Relaxed structures: Fm-3m Cu(100) on C2/m As2Te3(001)

9 cells of Cu(100) on 2 of As2Te3(001), with [011] along [1-10]; the film is strained by +4.3% and −1.4% in the plane and −1.6% along its normal. The learned potential PET-MAD placed the film on the substrate, for up to three pairs of terminations. DFT then relaxed up to 6 Å on each side of the interface, with the rest of the substrate held and the rest of the film rigid, and the same atoms of each slab alone.

The interface (As24Cu63Te36), relaxed in r2SCAN+rVV10:
123
Lattice="2.0108 7.3267 0 -8.0433 0 0 0 0 53.76" pbc="T T F"
As -6.018 6.978 6.648
As -1.996 6.978 6.648
Te -4.019 2.103 7.495
Te 0.003 2.103 7.495
Te -4.008 5.908 8.085
Te 0.014 5.908 8.085
As -6.036 1.299 9.465
As -2.014 1.299 9.465
Te -6.032 3.805 10.561
Te -2.01 3.805 10.561
Te -4.023 0.297 11.217
Te -0.002 0.297 11.217
As -4.022 2.824 12.313
As 0 2.824 12.313
Te -4.022 5.442 13.773
Te 0 5.442 13.773
Te -6.032 1.92 14.245
Te -2.011 1.92 14.245
As -6.032 4.353 15.271
As -2.011 4.353 15.271
As -4.022 0.545 16.525
As 0 0.545 16.525
Te -4.022 2.978 17.551
Te 0 2.978 17.551
Te -4.022 6.782 18.023
Te 0 6.782 18.023
As -6.032 2.074 19.483
As -2.011 2.074 19.483
Te -6.032 4.606 20.568
Te -2.011 4.606 20.568
Te -4.022 1.101 21.218
Te 0 1.101 21.218
As -4.022 3.634 22.303
As 0 3.634 22.303
Te -4.022 6.252 23.763
Te 0 6.252 23.763
Te -6.032 2.729 24.234
Te -2.011 2.729 24.234
As -6.032 5.162 25.261
As -2.011 5.162 25.261
As -4.022 1.354 26.515
As 0 1.354 26.515
Te -4.022 3.788 27.541
Te 0 3.788 27.541
Te -6.032 0.265 28.013
Te -2.011 0.265 28.013
As -6.033 2.883 29.472
As -2.011 2.883 29.472
Te -5.968 5.429 30.566
Te -1.97 5.458 30.607
Te -3.983 1.918 31.172
Te -0.058 2.027 31.221
As 0.054 4.512 32.228
As -3.968 4.573 32.375
Te -4.297 7.24 33.244
As 1.616 6.359 34.59
Te -5.607 3.339 34.713
Te -2.01 4.841 34.782
As -4.109 0.261 34.855
Te -0.975 1.699 34.881
Cu -7.825 0.076 36.731
Cu -4.775 1.705 36.72
Cu -7.204 2.538 36.7
Cu -3.953 4.129 36.653
Cu -6.396 4.99 36.669
Cu -3.331 6.603 36.746
Cu -0.789 5.797 36.841
Cu -2.356 0.942 36.856
Cu -1.562 3.361 36.885
Cu -6.279 0.9 38.501
Cu -0.65 1.728 38.525
Cu -3.191 2.546 38.545
Cu -5.589 3.353 38.461
Cu 0.066 4.183 38.52
Cu -2.483 4.976 38.53
Cu -4.896 5.791 38.482
Cu 0.701 6.611 38.533
Cu -3.817 0.087 38.552
Cu -1.557 3.356 40.242
Cu -7.82 0.099 40.268
Cu -2.228 0.915 40.261
Cu -4.717 1.72 40.265
Cu -7.135 2.548 40.265
Cu -4.044 4.165 40.27
Cu -6.453 4.985 40.267
Cu -0.895 5.791 40.265
Cu -3.358 6.602 40.271
Cu -3.798 0.097 42.007
Cu -6.256 0.911 42.007
Cu -0.67 1.725 42.007
Cu -3.128 2.539 42.007
Cu -5.586 3.353 42.007
Cu 0 4.168 42.007
Cu -2.458 4.982 42.007
Cu -4.915 5.796 42.007
Cu 0.67 6.61 42.007
Cu -7.821 0.097 43.73
Cu -2.235 0.91 43.73
Cu -4.693 1.725 43.73
Cu -7.15 2.539 43.73
Cu -1.565 3.353 43.73
Cu -4.022 4.167 43.73
Cu -6.48 4.981 43.73
Cu -0.894 5.795 43.73
Cu -3.352 6.609 43.73
Cu -3.799 0.094 45.482
Cu -6.257 0.908 45.482
Cu -0.671 1.722 45.482
Cu -3.129 2.536 45.482
Cu -5.586 3.35 45.482
Cu -0.001 4.164 45.482
Cu -2.458 4.978 45.482
Cu -4.916 5.792 45.482
Cu 0.669 6.606 45.482
Cu -7.82 0.093 47.17
Cu -2.234 0.907 47.17
Cu -4.692 1.721 47.17
Cu -7.15 2.535 47.17
Cu -1.564 3.349 47.17
Cu -4.022 4.163 47.17
Cu -6.48 4.977 47.17
Cu -0.894 5.791 47.17
Cu -3.352 6.605 47.17

The strained slab of Fm-3m Cu(100) alone (Cu63), relaxed in r2SCAN+rVV10:
63
Lattice="2.0108 7.3267 0 -8.0433 0 0 0 0 24" pbc="T T F"
Cu -7.813 0.1 6.781
Cu -2.227 0.916 6.781
Cu -4.685 1.729 6.781
Cu -7.144 2.542 6.781
Cu -1.556 3.358 6.781
Cu -4.014 4.171 6.781
Cu -6.473 4.984 6.781
Cu -0.887 5.8 6.781
Cu -3.345 6.613 6.781
Cu -3.791 0.102 8.475
Cu -6.249 0.915 8.475
Cu -0.664 1.729 8.476
Cu -3.121 2.544 8.475
Cu -5.579 3.357 8.474
Cu 0.007 4.172 8.475
Cu -2.451 4.986 8.475
Cu -4.909 5.799 8.475
Cu 0.677 6.614 8.475
Cu -7.813 0.101 10.241
Cu -2.228 0.915 10.242
Cu -4.685 1.729 10.241
Cu -7.143 2.543 10.242
Cu -1.557 3.358 10.242
Cu -4.015 4.172 10.241
Cu -6.472 4.986 10.241
Cu -0.887 5.8 10.242
Cu -3.345 6.614 10.241
Cu -3.792 0.102 12
Cu -6.249 0.916 12
Cu -0.664 1.73 12
Cu -3.121 2.544 12
Cu -5.579 3.358 12
Cu 0.007 4.172 12
Cu -2.451 4.986 12
Cu -4.909 5.8 12
Cu 0.677 6.614 12
Cu -7.814 0.101 13.724
Cu -2.228 0.915 13.724
Cu -4.686 1.729 13.724
Cu -7.144 2.543 13.724
Cu -1.558 3.357 13.724
Cu -4.016 4.171 13.724
Cu -6.473 4.985 13.724
Cu -0.888 5.799 13.724
Cu -3.345 6.613 13.724
Cu -3.792 0.098 15.475
Cu -6.25 0.912 15.475
Cu -0.664 1.726 15.475
Cu -3.122 2.541 15.475
Cu -5.579 3.355 15.475
Cu 0.006 4.169 15.475
Cu -2.452 4.983 15.475
Cu -4.909 5.797 15.475
Cu 0.676 6.611 15.475
Cu -7.813 0.097 17.163
Cu -2.228 0.911 17.163
Cu -4.685 1.725 17.163
Cu -7.143 2.539 17.163
Cu -1.557 3.354 17.163
Cu -4.015 4.168 17.163
Cu -6.473 4.982 17.163
Cu -0.887 5.796 17.163
Cu -3.345 6.61 17.163
